Relaxed structures: P-4m2 AlGaAs2(001) [zincblende (100)] on Pnma YCuS2(100)

6 cells of AlGaAs2(001) on 4 of YCuS2(100), with [100] along [010]; the film is strained by +3.9% and −1.7% in the plane and −1.1% along its normal. The learned potential PET-MAD placed the film on the substrate, for up to three pairs of terminations. DFT then relaxed up to 6 Å on each side of the interface, with the rest of the substrate held and the rest of the film rigid, and the same atoms of each slab alone.

The interface (24 Al, 48 As, 24 Cu, 24 Ga, 48 S and 24 Y atoms), relaxed in r2SCAN+rVV10:
192
Lattice="-7.8602 0 0 -3.9301 -12.4583 0 0 0 56" pbc="T T F"
S -8.839 -7.745 7.572
S -4.909 -7.745 7.572
S -4.909 -1.516 7.572
S -0.979 -1.516 7.572
Y -6.875 -6.415 8.627
Y -2.944 -6.415 8.627
Y -6.875 -0.186 8.627
Y -2.945 -0.186 8.627
Cu -8.83 -8.601 9.676
Cu -4.9 -8.601 9.676
Cu -4.9 -2.372 9.676
Cu -0.97 -2.372 9.676
S -8.843 -10.948 9.779
S -4.913 -10.948 9.779
S -8.843 -4.719 9.779
S -4.913 -4.719 9.779
Cu -10.807 -10.148 10.903
Cu -6.877 -10.148 10.903
S -6.875 -7.816 10.889
S -2.945 -7.816 10.889
Cu -6.877 -3.919 10.903
Cu -2.947 -3.919 10.903
S -6.875 -1.587 10.889
S -2.945 -1.587 10.889
Y -8.842 -6.251 12.112
Y -4.912 -6.251 12.112
Y -4.912 -0.022 12.112
Y -0.982 -0.022 12.112
S -10.808 -10.967 13.044
S -6.878 -10.967 13.044
S -6.878 -4.738 13.044
S -2.948 -4.738 13.044
S -8.843 -7.852 14.275
S -4.913 -7.852 14.275
S -4.913 -1.623 14.275
S -0.983 -1.623 14.275
Y -10.808 -9.372 15.216
Y -6.878 -9.372 15.216
Y -6.878 -3.143 15.216
Y -2.948 -3.143 15.216
Cu -8.843 -6.995 16.391
Cu -4.913 -6.995 16.391
Cu -4.913 -0.766 16.391
Cu -0.983 -0.766 16.391
S -8.843 -10.888 16.495
S -4.913 -10.888 16.495
S -8.843 -4.659 16.495
S -4.913 -4.659 16.495
S -6.878 -7.799 17.523
S -2.948 -7.799 17.523
S -6.878 -1.57 17.523
S -2.948 -1.57 17.523
Cu -10.808 -11.692 17.627
Cu -6.878 -11.692 17.627
Cu -6.878 -5.463 17.627
Cu -2.948 -5.463 17.627
Y -8.843 -9.316 18.803
Y -4.913 -9.316 18.803
Y -4.913 -3.086 18.803
Y -0.983 -3.086 18.803
S -10.808 -10.835 19.743
S -6.878 -10.835 19.743
S -6.878 -4.606 19.743
S -2.948 -4.606 19.743
S -8.843 -7.721 20.974
S -4.913 -7.721 20.974
S -4.913 -1.491 20.974
S -0.983 -1.491 20.974
Y -6.866 -6.178 21.906
Y -2.96 -6.178 21.907
Y -6.878 -0.001 21.922
Y -2.947 -0.001 21.922
Cu -4.91 -8.604 23.044
S -4.912 -10.954 23.096
S -8.842 -10.897 23.118
Cu -8.834 -8.585 23.053
S -8.844 -4.653 23.12
Cu -4.914 -2.316 23.138
Cu -0.989 -2.292 23.154
S -4.914 -4.657 23.26
Cu -10.826 -10.082 24.048
Cu -6.857 -10.084 24.049
S -6.815 -7.761 24.154
S -3.009 -7.76 24.154
Cu -6.948 -3.831 24.296
Cu -2.889 -3.836 24.296
S -6.842 -1.458 24.36
S -2.982 -1.459 24.36
Y -8.842 -6.433 25.319
Y -4.912 -12.39 25.575
Y -8.843 -12.092 25.607
Y -4.912 -6.233 25.623
S -10.919 -10.57 26.234
S -6.766 -10.57 26.234
S -7.018 -4.831 26.344
S -2.807 -4.832 26.346
Ga -4.913 -9.915 27.754
Ga -8.841 -5.115 28.027
As -4.912 -7.588 28.332
As -8.841 -7.536 28.294
As -4.912 -12.128 28.648
As -8.843 -11.794 28.615
As -4.912 -3.863 28.777
As -0.983 -2.959 28.858
Ga -4.91 -1.621 28.86
Al -6.902 -7.617 29.848
Al -2.921 -7.617 29.848
Al -10.839 -11.831 30.11
Al -6.846 -11.831 30.109
Al -6.91 -3.492 30.232
Al -2.915 -3.494 30.233
As -10.803 -9.675 31.335
As -6.882 -9.675 31.335
As -2.938 -5.65 31.424
As -6.885 -5.649 31.423
As -6.848 -1.392 31.542
As -2.975 -1.392 31.542
Ga -8.842 -9.712 32.833
Ga -4.912 -9.702 32.827
Ga -8.841 -5.607 32.879
Ga -4.912 -5.595 32.866
Ga -0.981 -1.413 32.932
Ga -4.911 -1.405 32.971
As -8.842 -11.801 34.247
As -4.912 -11.801 34.247
As -8.842 -7.649 34.247
As -4.912 -7.649 34.247
As -8.842 -3.496 34.247
As -4.912 -3.496 34.247
Al -10.807 -11.802 35.689
Al -6.877 -11.802 35.689
Al -6.877 -7.649 35.689
Al -2.947 -7.649 35.689
Al -6.877 -3.496 35.689
Al -2.947 -3.496 35.689
As -10.805 -9.726 37.046
As -6.875 -9.726 37.046
As -6.875 -5.573 37.046
As -2.945 -5.573 37.046
As -6.875 -1.42 37.046
As -2.945 -1.42 37.046
Ga -8.84 -9.725 38.491
Ga -4.91 -9.725 38.491
Ga -8.84 -5.572 38.491
Ga -4.91 -5.572 38.491
Ga -4.91 -1.42 38.491
Ga -0.98 -1.42 38.491
As -8.842 -11.801 39.859
As -4.912 -11.801 39.859
As -8.842 -7.649 39.859
As -4.912 -7.649 39.859
As -8.842 -3.496 39.859
As -4.912 -3.496 39.859
Al -10.807 -11.802 41.301
Al -6.877 -11.802 41.301
Al -6.877 -7.649 41.301
Al -2.947 -7.649 41.301
Al -6.877 -3.496 41.301
Al -2.947 -3.496 41.301
As -10.805 -9.726 42.658
As -6.875 -9.726 42.658
As -6.875 -5.573 42.658
As -2.945 -5.573 42.658
As -6.875 -1.42 42.658
As -2.945 -1.42 42.658
Ga -8.84 -9.725 44.103
Ga -4.91 -9.725 44.103
Ga -8.84 -5.572 44.103
Ga -4.91 -5.572 44.103
Ga -4.91 -1.42 44.103
Ga -0.98 -1.42 44.103
As -8.841 -11.793 45.458
As -4.91 -11.808 45.459
As -8.84 -7.656 45.459
As -4.911 -7.64 45.458
As -8.841 -3.488 45.458
As -4.91 -3.503 45.459
Al -10.804 -11.798 46.917
Al -6.876 -11.8 46.917
Al -6.875 -7.645 46.917
Al -2.946 -7.647 46.917
Al -6.876 -3.495 46.917
Al -2.944 -3.493 46.917
As -3.262 -9.723 48.349
As -7.192 -5.57 48.349
As -3.262 -1.417 48.349
Ga -8.844 -9.721 48.443
As -6.569 -9.723 48.355
Ga -4.914 -5.569 48.443
As -2.639 -5.57 48.355
As -6.569 -1.417 48.355
Ga -0.984 -1.416 48.443

The strained slab of P-4m2 AlGaAs2(001) [zincblende (100)] alone (24 Al, 48 As and 24 Ga atoms), relaxed in r2SCAN+rVV10:
96
Lattice="-7.8602 0 0 -3.9301 -12.4583 0 0 0 33.6" pbc="T T F"
As -4.912 -12.029 6.835
As -8.842 -11.592 6.834
Ga -4.913 -9.734 6.798
As -8.842 -7.876 6.835
As -4.912 -7.439 6.833
Ga -8.843 -5.581 6.798
As -4.912 -3.724 6.835
As -8.842 -3.286 6.834
Ga -4.913 -1.429 6.797
Al -10.807 -11.811 8.368
Al -6.878 -11.811 8.368
Al -6.877 -7.658 8.368
Al -2.947 -7.659 8.368
Al -6.877 -3.506 8.368
Al -2.947 -3.505 8.368
As -10.803 -9.735 9.747
As -6.88 -9.735 9.747
As -6.873 -5.582 9.747
As -2.95 -5.582 9.747
As -6.88 -1.429 9.747
As -2.943 -1.429 9.747
Ga -8.841 -9.734 11.199
Ga -4.912 -9.734 11.193
Ga -8.841 -5.581 11.193
Ga -4.911 -5.581 11.199
Ga -4.911 -1.429 11.193
Ga -0.981 -1.428 11.199
As -8.841 -11.81 12.557
As -4.911 -11.81 12.557
As -8.841 -7.658 12.557
As -4.911 -7.658 12.557
As -8.841 -3.505 12.557
As -4.911 -3.505 12.557
Al -10.806 -11.811 13.999
Al -6.876 -11.811 13.999
Al -6.876 -7.658 13.999
Al -2.946 -7.658 13.999
Al -6.876 -3.505 13.999
Al -2.946 -3.505 13.999
As -10.804 -9.735 15.356
As -6.874 -9.735 15.356
As -6.874 -5.582 15.356
As -2.944 -5.582 15.356
As -6.874 -1.429 15.356
As -2.944 -1.429 15.356
Ga -8.839 -9.734 16.801
Ga -4.909 -9.734 16.801
Ga -8.839 -5.582 16.801
Ga -4.909 -5.582 16.801
Ga -4.909 -1.429 16.801
Ga -0.979 -1.429 16.801
As -8.841 -11.81 18.169
As -4.911 -11.81 18.169
As -8.841 -7.658 18.169
As -4.911 -7.658 18.169
As -8.841 -3.505 18.169
As -4.911 -3.505 18.169
Al -10.806 -11.811 19.611
Al -6.876 -11.811 19.611
Al -6.876 -7.658 19.611
Al -2.946 -7.658 19.611
Al -6.876 -3.505 19.611
Al -2.946 -3.505 19.611
As -10.804 -9.735 20.968
As -6.874 -9.735 20.968
As -6.874 -5.582 20.968
As -2.944 -5.582 20.968
As -6.874 -1.429 20.968
As -2.944 -1.429 20.968
Ga -8.839 -9.734 22.413
Ga -4.909 -9.734 22.413
Ga -8.839 -5.582 22.413
Ga -4.909 -5.582 22.413
Ga -4.909 -1.429 22.413
Ga -0.979 -1.429 22.413
As -8.841 -11.802 23.768
As -4.91 -11.818 23.769
As -8.84 -7.665 23.769
As -4.911 -7.649 23.768
As -8.841 -3.497 23.768
As -4.91 -3.512 23.769
Al -10.804 -11.807 25.227
Al -6.876 -11.809 25.227
Al -6.874 -7.655 25.227
Al -2.946 -7.656 25.227
Al -6.876 -3.504 25.227
Al -2.944 -3.502 25.227
As -6.568 -9.732 26.665
As -3.261 -9.732 26.659
As -7.191 -5.579 26.659
As -2.638 -5.579 26.665
As -6.568 -1.426 26.665
As -3.261 -1.426 26.659
Ga -8.844 -9.73 26.753
Ga -4.914 -5.578 26.753
Ga -0.984 -1.425 26.753
